Relaxed structures: Sr2H2BrI

In Sr2H2BrI, every Sr atom was replaced by Ca or Ba. Each began in the structure of Sr2H2BrI, and the atoms and the lattice relaxed within its symmetry.

Sr2H2BrI (P4mm), relaxed in LDA (VASP):
{"group": "P4mm", "cell": {"a": 4.18, "c": 7.548}, "sites": [["Br", "1b", 0.5, 0.5, 0.8527], ["H", "2c", 0, 0.5, 0.1692], ["I", "1a", 0, 0, 0.5312], ["Sr", "1a", 0, 0, 0.9892], ["Sr", "1b", 0.5, 0.5, 0.3318]]}

Sr2H2BrI (P4mm), relaxed in HSEsol (VASP):
{"group": "P4mm", "cell": {"a": 4.22, "c": 7.805}, "sites": [["Br", "1b", 0.5, 0.5, 0.8564], ["H", "2c", 0, 0.5, 0.1691], ["I", "1a", 0, 0, 0.529], ["Sr", "1a", 0, 0, 0.9908], ["Sr", "1b", 0.5, 0.5, 0.3289]]}

Sr2H2BrI (P4mm), relaxed in PBEsol+D3(BJ) (SIESTA):
{"group": "P4mm", "cell": {"a": 4.193, "c": 7.363}, "sites": [["Br", "1b", 0.5, 0.5, 0.8429], ["H", "2c", 0, 0.5, 0.1704], ["I", "1a", 0, 0, 0.5328], ["Sr", "1a", 0, 0, 0.99], ["Sr", "1b", 0.5, 0.5, 0.3369]]}

Ca2H2BrI (P4mm), relaxed in PBEsol (our DFT code):
{"group": "P4mm", "cell": {"a": 3.893, "c": 8.312}, "sites": [["Br", "1b", 0.5, 0.5, 0.8686], ["Ca", "1a", 0, 0, 0.0168], ["Ca", "1b", 0.5, 0.5, 0.3134], ["H", "2c", 0, 0.5, 0.1689], ["I", "1a", 0, 0, 0.5066]]}

Ca2H2BrI (P4mm), relaxed in LDA (VASP):
{"group": "P4mm", "cell": {"a": 3.863, "c": 7.894}, "sites": [["Br", "1b", 0.5, 0.5, 0.8621], ["Ca", "1a", 0, 0, 0.0092], ["Ca", "1b", 0.5, 0.5, 0.3171], ["H", "2c", 0, 0.5, 0.1688], ["I", "1a", 0, 0, 0.5174]]}

Ca2H2BrI (P4mm), relaxed in r2SCAN+D3(BJ) (our DFT code):
{"group": "P4mm", "cell": {"a": 3.918, "c": 8.311}, "sites": [["Br", "1b", 0.5, 0.5, 0.8658], ["Ca", "1a", 0, 0, 0.0148], ["Ca", "1b", 0.5, 0.5, 0.3144], ["H", "2c", 0, 0.5, 0.1689], ["I", "1a", 0, 0, 0.5105]]}

Ca2H2BrI (P4mm), relaxed in HSE06 (our DFT code):
{"group": "P4mm", "cell": {"a": 3.926, "c": 9.147}, "sites": [["Br", "1b", 0.5, 0.5, 0.8871], ["Ca", "1a", 0, 0, 0.0296], ["Ca", "1b", 0.5, 0.5, 0.3045], ["H", "2c", 0, 0.5, 0.1692], ["I", "1a", 0, 0, 0.4837]]}

Ca2H2BrI (P4mm), relaxed in HSEsol (VASP):
{"group": "P4mm", "cell": {"a": 3.902, "c": 8.374}, "sites": [["Br", "1b", 0.5, 0.5, 0.869], ["Ca", "1a", 0, 0, 0.0166], ["Ca", "1b", 0.5, 0.5, 0.3136], ["H", "2c", 0, 0.5, 0.1689], ["I", "1a", 0, 0, 0.5062]]}

Ca2H2BrI (P4mm), relaxed in PBEsol+D3(BJ) (SIESTA) (doubtful: it relaxed to a cell whose proportions differ from the given one's by over 8%):
{"group": "P4mm", "cell": {"a": 3.895, "c": 7.497}, "sites": [["Br", "1b", 0.5, 0.5, 0.8529], ["Ca", "1a", 0, 0, 0.0032], ["Ca", "1b", 0.5, 0.5, 0.3201], ["H", "2c", 0, 0.5, 0.1694], ["I", "1a", 0, 0, 0.5284]]}

Ba2H2BrI (P4mm), relaxed in r2SCAN (our DFT code):
{"group": "P4mm", "cell": {"a": 4.622, "c": 7.791}, "sites": [["Ba", "1a", 0, 0, 0.985], ["Ba", "1b", 0.5, 0.5, 0.342], ["Br", "1b", 0.5, 0.5, 0.8511], ["H", "2c", 0, 0.5, 0.1706], ["I", "1a", 0, 0, 0.5238]]}

Ba2H2BrI (P4mm), relaxed in PBEsol (our DFT code):
{"group": "P4mm", "cell": {"a": 4.568, "c": 7.482}, "sites": [["Ba", "1a", 0, 0, 0.9865], ["Ba", "1b", 0.5, 0.5, 0.3457], ["Br", "1b", 0.5, 0.5, 0.8488], ["H", "2c", 0, 0.5, 0.1714], ["I", "1a", 0, 0, 0.5195]]}

Ba2H2BrI (P4mm), relaxed in LDA (VASP):
{"group": "P4mm", "cell": {"a": 4.531, "c": 7.297}, "sites": [["Ba", "1a", 0, 0, 0.987], ["Ba", "1b", 0.5, 0.5, 0.3493], ["Br", "1b", 0.5, 0.5, 0.8451], ["H", "2c", 0, 0.5, 0.1719], ["I", "1a", 0, 0, 0.5181]]}

Ba2H2BrI (P4mm), relaxed in r2SCAN+D3(BJ) (our DFT code):
{"group": "P4mm", "cell": {"a": 4.607, "c": 7.653}, "sites": [["Ba", "1a", 0, 0, 0.986], ["Ba", "1b", 0.5, 0.5, 0.3449], ["Br", "1b", 0.5, 0.5, 0.8472], ["H", "2c", 0, 0.5, 0.1711], ["I", "1a", 0, 0, 0.523]]}

Ba2H2BrI (P4mm), relaxed in HSE06 (our DFT code):
{"group": "P4mm", "cell": {"a": 4.605, "c": 7.878}, "sites": [["Ba", "1a", 0, 0, 0.9846], ["Ba", "1b", 0.5, 0.5, 0.3386], ["Br", "1b", 0.5, 0.5, 0.8562], ["H", "2c", 0, 0.5, 0.1701], ["I", "1a", 0, 0, 0.5236]]}

Ba2H2BrI (P4mm), relaxed in HSEsol (VASP):
{"group": "P4mm", "cell": {"a": 4.569, "c": 7.547}, "sites": [["Ba", "1a", 0, 0, 0.9855], ["Ba", "1b", 0.5, 0.5, 0.3457], ["Br", "1b", 0.5, 0.5, 0.8484], ["H", "2c", 0, 0.5, 0.1713], ["I", "1a", 0, 0, 0.5212]]}

Ba2H2BrI (P4mm), relaxed in PBEsol+D3(BJ) (SIESTA):
{"group": "P4mm", "cell": {"a": 4.514, "c": 7.288}, "sites": [["Ba", "1a", 0, 0, 0.9869], ["Ba", "1b", 0.5, 0.5, 0.3514], ["Br", "1b", 0.5, 0.5, 0.839], ["H", "2c", 0, 0.5, 0.1721], ["I", "1a", 0, 0, 0.5217]]}

Ca2H2BrI (P4mm), held on the lattice of Sr2H2BrI, relaxed in r2SCAN (our DFT code):
{"group": "P4mm", "cell": {"a": 4.258, "c": 8.051}, "sites": [["Br", "1b", 0.5, 0.5, 0.8795], ["Ca", "1a", 0, 0, 0.0218], ["Ca", "1b", 0.5, 0.5, 0.3034], ["H", "2c", 0, 0.5, 0.1692], ["I", "1a", 0, 0, 0.5004]]}

Ca2H2BrI (P4mm), held on the lattice of Sr2H2BrI, relaxed in PBEsol (our DFT code):
{"group": "P4mm", "cell": {"a": 4.217, "c": 7.746}, "sites": [["Br", "1b", 0.5, 0.5, 0.8756], ["Ca", "1a", 0, 0, 0.0173], ["Ca", "1b", 0.5, 0.5, 0.3055], ["H", "2c", 0, 0.5, 0.1693], ["I", "1a", 0, 0, 0.5063]]}

Ca2H2BrI (P4mm), held on the lattice of Sr2H2BrI, relaxed in LDA (VASP):
{"group": "P4mm", "cell": {"a": 4.18, "c": 7.548}, "sites": [["Br", "1b", 0.5, 0.5, 0.8726], ["Ca", "1a", 0, 0, 0.0103], ["Ca", "1b", 0.5, 0.5, 0.3074], ["H", "2c", 0, 0.5, 0.1693], ["I", "1a", 0, 0, 0.5144]]}

Ca2H2BrI (P4mm), held on the lattice of Sr2H2BrI, relaxed in r2SCAN+D3(BJ) (our DFT code):
{"group": "P4mm", "cell": {"a": 4.244, "c": 7.877}, "sites": [["Br", "1b", 0.5, 0.5, 0.8747], ["Ca", "1a", 0, 0, 0.0157], ["Ca", "1b", 0.5, 0.5, 0.3061], ["H", "2c", 0, 0.5, 0.1693], ["I", "1a", 0, 0, 0.5084]]}

Ca2H2BrI (P4mm), held on the lattice of Sr2H2BrI, relaxed in HSE06 (our DFT code):
{"group": "P4mm", "cell": {"a": 4.237, "c": 8.247}, "sites": [["Br", "1b", 0.5, 0.5, 0.8849], ["Ca", "1a", 0, 0, 0.0278], ["Ca", "1b", 0.5, 0.5, 0.3014], ["H", "2c", 0, 0.5, 0.1693], ["I", "1a", 0, 0, 0.4907]]}

Ca2H2BrI (P4mm), held on the lattice of Sr2H2BrI, relaxed in HSEsol (VASP):
{"group": "P4mm", "cell": {"a": 4.221, "c": 7.804}, "sites": [["Br", "1b", 0.5, 0.5, 0.8749], ["Ca", "1a", 0, 0, 0.0152], ["Ca", "1b", 0.5, 0.5, 0.3069], ["H", "2c", 0, 0.5, 0.1693], ["I", "1a", 0, 0, 0.5077]]}

Ca2H2BrI (P4mm), held on the lattice of Sr2H2BrI, relaxed in PBEsol+D3(BJ) (SIESTA):
{"group": "P4mm", "cell": {"a": 4.194, "c": 7.362}, "sites": [["Br", "1b", 0.5, 0.5, 0.8616], ["Ca", "1a", 0, 0, 0.0034], ["Ca", "1b", 0.5, 0.5, 0.3133], ["H", "2c", 0, 0.5, 0.1701], ["I", "1a", 0, 0, 0.5247]]}
